Relaxed crystal structures

CdGeO3 (R-3), relaxed in r2SCAN+rVV10:
{"group": "R-3", "cell": {"a": 5.101, "c": 14.935}, "sites": [["Cd", "6c", 0, 0, 0.1336], ["Ge", "6c", 0, 0, 0.3407], ["O", "18f", 0.0103, 0.3936, 0.9286]]}

BiAlO3 (R3c), relaxed in r2SCAN+rVV10:
{"group": "R3c", "cell": {"a": 5.355, "c": 13.273}, "sites": [["Bi", "6a", 0, 0, 0], ["Al", "6a", 0, 0, 0.2258], ["O", "18b", 0.1327, 0.3442, 0.2975]]}

BaCeO3 (Pm-3m), relaxed in r2SCAN+rVV10:
{"group": "Pm-3m", "cell": {"a": 4.429}, "sites": [["Ba", "1a", 0, 0, 0], ["Ce", "1b", 0.5, 0.5, 0.5], ["O", "3c", 0, 0.5, 0.5]]}

KSbO3 (Fd-3m), relaxed in r2SCAN+rVV10:
{"group": "Fd-3m", "origin": 2, "cell": {"a": 10.463}, "sites": [["K", "16c", 0, 0, 0], ["Sb", "16d", 0.5, 0.5, 0.5], ["O", "48f", 0.4303, 0.125, 0.125]]}

KSbO3 (R-3), relaxed in r2SCAN+rVV10:
{"group": "R-3", "cell": {"a": 5.381, "c": 18.144}, "sites": [["K", "6c", 0, 0, 0.1423], ["Sb", "6c", 0, 0, 0.3362], ["O", "18f", 0.005, 0.3993, 0.9373]]}

ZnSnO3 (R3c), relaxed in r2SCAN+rVV10:
{"group": "R3c", "cell": {"a": 5.26, "c": 13.963}, "sites": [["Zn", "6a", 0, 0, 0], ["Sn", "6a", 0, 0, 0.218], ["O", "18b", 0.0357, 0.3574, 0.2874]]}

CdSnO3 (R-3), relaxed in r2SCAN+rVV10:
{"group": "R-3", "cell": {"a": 5.466, "c": 14.919}, "sites": [["Cd", "6c", 0, 0, 0.134], ["Sn", "6c", 0, 0, 0.3461], ["O", "18f", 0.0205, 0.385, 0.9231]]}
